Relaxed structures: F-43m AlSb(110) on P42/mnm GeO2(110)

2 cells of AlSb(110) on 3 of GeO2(110), with [001] along [1-10]; the film is strained by +0.9% and −1.1% in the plane and −0.1% along its normal. The learned potential PET-MAD placed the film on the substrate, for up to three pairs of terminations. DFT then relaxed up to 6 Å on each side of the interface, with the rest of the substrate held and the rest of the film rigid, and the same atoms of each slab alone.

The strained slab of F-43m AlSb(110) alone (22 Al and 22 Sb atoms), relaxed in r2SCAN+rVV10:
44
Lattice="0 6.2219 0 -8.6258 0 0 0 0 35.84" pbc="T T F"
Sb -6.483 5.993 6.794
Sb -2.171 5.994 6.794
Al -4.33 4.73 7.613
Al -0.017 4.729 7.611
Al -6.476 1.099 9.119
Al -2.164 1.099 9.118
Sb -4.32 2.672 9.255
Sb -0.007 2.672 9.254
Al -4.323 4.257 11.411
Al -0.01 4.257 11.41
Sb -6.478 5.827 11.366
Sb -2.165 5.827 11.366
Al -6.479 1.126 13.563
Al -2.167 1.126 13.563
Sb -4.323 2.69 13.563
Sb -0.01 2.69 13.563
Al -4.323 4.237 15.74
Al -0.01 4.237 15.74
Sb -6.48 5.801 15.74
Sb -2.167 5.801 15.74
Al -6.479 1.126 17.918
Al -2.167 1.126 17.918
Sb -4.323 2.69 17.918
Sb -0.01 2.69 17.918
Al -4.323 4.237 20.096
Al -0.01 4.237 20.096
Sb -6.48 5.801 20.096
Sb -2.167 5.801 20.096
Al -6.479 1.126 22.273
Al -2.167 1.126 22.273
Sb -4.323 2.69 22.273
Sb -0.01 2.69 22.273
Al -4.323 4.257 24.428
Al -0.01 4.257 24.428
Sb -6.477 5.83 24.472
Sb -2.164 5.83 24.472
Sb -4.321 2.671 26.584
Sb -0.008 2.671 26.584
Al -6.476 1.098 26.722
Al -2.164 1.098 26.722
Al -4.329 4.726 28.226
Al -0.016 4.726 28.226
Sb -6.483 5.99 29.046
Sb -2.17 5.99 29.046
